Relaxed structures from a DFT study of EtCpH adsorbed on Ru(10-11)

They can include metastable forms and reference structures, such as a clean host or a free molecule. Learned potentials proposed many of the starting structures, and made any amorphous part.

A slab (C7H10Ru56), relaxed in rev-vdW-DF2 with the first 28 atoms held:
73
Lattice="9.7555 0 0 -4.8777 9.4871 0 0 0 25" pbc="T T F"
Ru 3.493 0 6
Ru 8.371 1.355 6
Ru 3.493 2.711 6
Ru -1.385 4.066 6
Ru 3.493 5.421 6
Ru -1.385 6.777 6
Ru 3.493 8.132 6
Ru 0.866 0 6.343
Ru 5.743 1.355 6.343
Ru 0.866 2.711 6.343
Ru 5.744 4.066 6.343
Ru 0.866 5.421 6.343
Ru 5.744 6.777 6.343
Ru 0.866 8.132 6.343
Ru 7.241 0 8.058
Ru 2.363 1.355 8.058
Ru 7.241 2.711 8.058
Ru 2.363 4.066 8.058
Ru -2.515 5.421 8.058
Ru 2.363 6.777 8.058
Ru -2.515 8.132 8.058
Ru 4.614 0 8.401
Ru -0.264 1.355 8.401
Ru 4.614 2.711 8.401
Ru -0.264 4.066 8.401
Ru 4.614 5.421 8.401
Ru -0.264 6.777 8.401
Ru 4.614 8.132 8.401
Ru 1.216 0.008 10.144
Ru 1.227 2.722 10.131
Ru 1.228 5.426 10.134
Ru 1.219 8.136 10.147
Ru 6.099 1.367 10.156
Ru 6.095 4.075 10.162
Ru 6.099 6.775 10.161
Ru 8.352 0.014 10.49
Ru 3.476 1.368 10.487
Ru 8.353 2.722 10.496
Ru 3.492 4.075 10.48
Ru -1.41 5.421 10.498
Ru 3.486 6.77 10.499
Ru -1.408 8.133 10.488
Ru 0.139 1.363 12.147
Ru 0.141 4.073 12.145
Ru 0.148 6.781 12.144
Ru 5.003 8.166 12.139
Ru 0.134 9.47 12.132
Ru 5.037 2.695 12.197
Ru 5.046 5.446 12.235
Ru 2.339 0.01 12.41
Ru 7.264 1.303 12.429
Ru 2.307 2.699 12.449
Ru -2.485 6.838 12.434
Ru 2.334 8.146 12.422
Ru 7.306 4.064 12.466
Ru 2.315 5.449 12.451
C 3.867 3.309 14.033
C 3.877 4.798 14.048
C 5.225 2.838 14.315
H 7.146 4.036 14.435
C 5.23 5.268 14.384
H 3.003 2.757 14.491
H 3.013 5.342 14.514
H -2.431 7.299 14.529
H 5.376 1.88 14.82
C 6.045 4.032 14.77
H 4.807 7.328 14.855
C 5.403 6.491 15.264
C -2.91 6.93 15.474
H 6.208 4.005 15.871
H -2.272 6.124 15.864
H -2.852 7.786 16.162
H 4.967 6.249 16.256

A slab (C7H10Ru56), relaxed in rev-vdW-DF2 with the first 28 atoms held:
73
Lattice="9.7555 0 0 -4.8777 9.4871 0 0 0 25" pbc="T T F"
Ru 3.493 0 6
Ru 8.371 1.355 6
Ru 3.493 2.711 6
Ru -1.385 4.066 6
Ru 3.493 5.421 6
Ru -1.385 6.777 6
Ru 3.493 8.132 6
Ru 0.866 0 6.343
Ru 5.743 1.355 6.343
Ru 0.866 2.711 6.343
Ru 5.744 4.066 6.343
Ru 0.866 5.421 6.343
Ru 5.744 6.777 6.343
Ru 0.866 8.132 6.343
Ru 7.241 0 8.058
Ru 2.363 1.355 8.058
Ru 7.241 2.711 8.058
Ru 2.363 4.066 8.058
Ru -2.515 5.421 8.058
Ru 2.363 6.777 8.058
Ru -2.515 8.132 8.058
Ru 4.614 0 8.401
Ru -0.264 1.355 8.401
Ru 4.614 2.711 8.401
Ru -0.264 4.066 8.401
Ru 4.614 5.421 8.401
Ru -0.264 6.777 8.401
Ru 4.614 8.132 8.401
Ru 6.1 1.361 10.148
Ru 1.214 2.721 10.149
Ru 1.233 5.429 10.138
Ru 1.214 8.135 10.147
Ru 1.22 0.005 10.163
Ru 6.112 4.068 10.165
Ru 6.11 6.789 10.169
Ru 8.358 0.005 10.49
Ru 3.468 1.357 10.481
Ru 8.351 2.714 10.485
Ru 3.494 4.077 10.484
Ru -1.407 5.414 10.469
Ru 3.51 6.779 10.494
Ru -1.417 8.135 10.498
Ru 0.111 1.386 12.148
Ru 4.992 2.683 12.138
Ru 0.13 4.067 12.127
Ru 0.145 6.781 12.132
Ru 0.139 9.485 12.135
Ru 4.959 5.439 12.174
Ru 4.985 8.168 12.172
Ru 2.354 0.049 12.443
Ru 7.211 1.345 12.425
Ru 2.338 2.73 12.416
Ru 2.321 5.425 12.41
Ru 2.333 8.135 12.418
Ru 7.235 4.071 12.498
Ru -2.455 6.817 12.506
C 5.03 5.376 14.311
H 3.033 0.173 14.391
C 6.252 4.53 14.396
H 4.844 7.599 14.43
C -2.361 5.438 14.454
C -2.83 6.823 14.602
H 4.112 4.937 14.723
H -1.376 5.142 14.82
H 6.249 3.575 14.932
C 5.425 6.745 14.863
H -0.932 7.593 15.265
C -2.335 9.235 15.315
H -3.414 9.438 15.292
C -2.005 7.756 15.464
H 5.226 6.796 15.96
H 2.989 0.352 16.12
H -2.181 7.464 16.52

A slab (C7H10Ru56), relaxed in rev-vdW-DF2 with the first 28 atoms held:
73
Lattice="9.7555 0 0 -4.8777 9.4871 0 0 0 25" pbc="T T F"
Ru 3.493 0 6
Ru 8.371 1.355 6
Ru 3.493 2.711 6
Ru -1.385 4.066 6
Ru 3.493 5.421 6
Ru -1.385 6.777 6
Ru 3.493 8.132 6
Ru 0.866 0 6.343
Ru 5.743 1.355 6.343
Ru 0.866 2.711 6.343
Ru 5.744 4.066 6.343
Ru 0.866 5.421 6.343
Ru 5.744 6.777 6.343
Ru 0.866 8.132 6.343
Ru 7.241 0 8.058
Ru 2.363 1.355 8.058
Ru 7.241 2.711 8.058
Ru 2.363 4.066 8.058
Ru -2.515 5.421 8.058
Ru 2.363 6.777 8.058
Ru -2.515 8.132 8.058
Ru 4.614 0 8.401
Ru -0.264 1.355 8.401
Ru 4.614 2.711 8.401
Ru -0.264 4.066 8.401
Ru 4.614 5.421 8.401
Ru -0.264 6.777 8.401
Ru 4.614 8.132 8.401
Ru 6.105 1.366 10.134
Ru 6.106 4.071 10.133
Ru 6.095 6.781 10.147
Ru 1.218 8.14 10.147
Ru 1.222 0.012 10.157
Ru 1.218 2.719 10.16
Ru 1.219 5.42 10.155
Ru 8.354 0.014 10.488
Ru 3.475 1.365 10.496
Ru -1.387 2.717 10.48
Ru 3.47 4.067 10.494
Ru -1.397 5.415 10.496
Ru 3.468 6.774 10.488
Ru -1.404 8.145 10.492
Ru 5.019 0.007 12.148
Ru 5.019 2.717 12.144
Ru 5.022 5.426 12.147
Ru 0.127 6.808 12.139
Ru 5.01 8.115 12.134
Ru 0.161 1.344 12.199
Ru 0.165 4.089 12.224
Ru 2.389 5.484 12.424
Ru -2.544 6.79 12.421
Ru 2.343 8.132 12.417
Ru -2.492 9.436 12.429
Ru 7.188 1.342 12.451
Ru 2.426 2.718 12.468
Ru 7.19 4.093 12.45
C -0.994 1.963 14.041
C -1.006 3.452 14.051
C 0.375 1.515 14.315
H 2.282 2.77 14.41
C 0.339 3.944 14.371
H 7.909 1.4 14.505
H -1.883 3.99 14.503
H -0.071 6.024 14.708
H 0.543 0.564 14.828
C 1.18 2.727 14.754
H 1.583 5.551 15.093
C 0.529 5.217 15.169
H 1.367 2.696 15.848
C 0.135 5.079 16.647
H -0.917 4.77 16.744
H 0.756 4.34 17.174
H 0.253 6.042 17.164

A slab (C7H10Ru56), relaxed in rev-vdW-DF2 with the first 28 atoms held:
73
Lattice="9.7555 0 0 -4.8777 9.4871 0 0 0 25" pbc="T T F"
Ru 3.493 0 6
Ru 8.371 1.355 6
Ru 3.493 2.711 6
Ru -1.385 4.066 6
Ru 3.493 5.421 6
Ru -1.385 6.777 6
Ru 3.493 8.132 6
Ru 0.866 0 6.343
Ru 5.743 1.355 6.343
Ru 0.866 2.711 6.343
Ru 5.744 4.066 6.343
Ru 0.866 5.421 6.343
Ru 5.744 6.777 6.343
Ru 0.866 8.132 6.343
Ru 7.241 0 8.058
Ru 2.363 1.355 8.058
Ru 7.241 2.711 8.058
Ru 2.363 4.066 8.058
Ru -2.515 5.421 8.058
Ru 2.363 6.777 8.058
Ru -2.515 8.132 8.058
Ru 4.614 0 8.401
Ru -0.264 1.355 8.401
Ru 4.614 2.711 8.401
Ru -0.264 4.066 8.401
Ru 4.614 5.421 8.401
Ru -0.264 6.777 8.401
Ru 4.614 8.132 8.401
Ru 1.225 0.01 10.137
Ru 1.231 2.715 10.133
Ru 1.216 5.427 10.148
Ru 6.098 6.787 10.148
Ru 6.095 1.358 10.16
Ru 6.098 4.066 10.154
Ru 1.221 8.146 10.159
Ru 8.347 0.012 10.497
Ru 3.491 1.352 10.482
Ru 8.352 2.713 10.492
Ru 3.478 4.064 10.488
Ru -1.409 5.419 10.488
Ru 3.473 6.792 10.489
Ru -1.397 8.155 10.496
Ru 0.142 1.364 12.143
Ru 0.145 4.07 12.145
Ru 5.005 5.45 12.134
Ru 0.136 6.757 12.133
Ru 5.02 8.143 12.148
Ru 5.035 2.735 12.186
Ru 0.172 9.475 12.251
Ru 7.257 4.132 12.423
Ru 2.343 5.43 12.419
Ru -2.544 6.78 12.41
Ru 2.394 8.079 12.434
Ru 7.306 1.365 12.466
Ru 2.316 2.736 12.452
Ru -2.565 9.476 12.451
C 3.884 2.109 14.041
C 3.916 0.62 14.088
C 5.24 2.606 14.297
C 5.276 0.174 14.406
H 7.19 1.418 14.397
H -0.478 6.872 14.365
H 3.044 0.073 14.526
H 3.02 2.655 14.506
C 6.085 1.428 14.741
H 5.377 3.566 14.803
H 1.713 8.047 14.971
C 0.729 8.463 15.28
C -0.294 7.342 15.357
H -1.269 7.697 15.726
H 6.281 1.474 15.836
H 0.057 6.538 16.02
H 0.897 8.849 16.307

A slab (C7H10Ru56), relaxed in rev-vdW-DF2 with the first 28 atoms held:
73
Lattice="9.7555 0 0 -4.8777 9.4871 0 0 0 25" pbc="T T F"
Ru 3.493 0 6
Ru 8.371 1.355 6
Ru 3.493 2.711 6
Ru -1.385 4.066 6
Ru 3.493 5.421 6
Ru -1.385 6.777 6
Ru 3.493 8.132 6
Ru 0.866 0 6.343
Ru 5.743 1.355 6.343
Ru 0.866 2.711 6.343
Ru 5.744 4.066 6.343
Ru 0.866 5.421 6.343
Ru 5.744 6.777 6.343
Ru 0.866 8.132 6.343
Ru 7.241 0 8.058
Ru 2.363 1.355 8.058
Ru 7.241 2.711 8.058
Ru 2.363 4.066 8.058
Ru -2.515 5.421 8.058
Ru 2.363 6.777 8.058
Ru -2.515 8.132 8.058
Ru 4.614 0 8.401
Ru -0.264 1.355 8.401
Ru 4.614 2.711 8.401
Ru -0.264 4.066 8.401
Ru 4.614 5.421 8.401
Ru -0.264 6.777 8.401
Ru 4.614 8.132 8.401
Ru 6.09 1.358 10.146
Ru 1.232 8.138 10.138
Ru 1.232 0.012 10.164
Ru 1.216 2.717 10.165
Ru 6.098 4.073 10.15
Ru 1.216 5.433 10.152
Ru 6.114 6.78 10.172
Ru 8.386 0.003 10.494
Ru 3.465 1.36 10.487
Ru 8.357 2.713 10.493
Ru 3.465 4.066 10.482
Ru -1.404 5.421 10.483
Ru 3.493 6.788 10.483
Ru -1.407 8.12 10.469
Ru 5.018 0.002 12.129
Ru 5.012 2.709 12.14
Ru 4.996 5.398 12.141
Ru 0.127 6.775 12.129
Ru 0.107 1.392 12.179
Ru 0.109 4.098 12.153
Ru 4.963 8.148 12.171
Ru 7.201 1.362 12.415
Ru 2.354 2.764 12.427
Ru 7.208 4.058 12.429
Ru 2.343 5.437 12.422
Ru 2.319 8.134 12.41
Ru 2.413 0.062 12.49
Ru -2.514 6.801 12.51
H -0.111 0.873 14.279
C 5.066 8.128 14.306
C -3.414 7.363 14.417
C -2.335 8.348 14.503
C 1.989 0.205 14.578
H 4.178 7.65 14.736
C 0.491 0.058 14.785
H 2.386 2.308 14.827
H -1.329 8.106 14.85
H 3.805 1.261 15.007
H 6.386 6.419 14.973
C 2.735 1.335 15.255
H 0.215 0.179 15.856
C 2.553 1.386 16.778
H 1.508 1.579 17.06
H 2.862 0.435 17.239
H 3.17 2.189 17.207
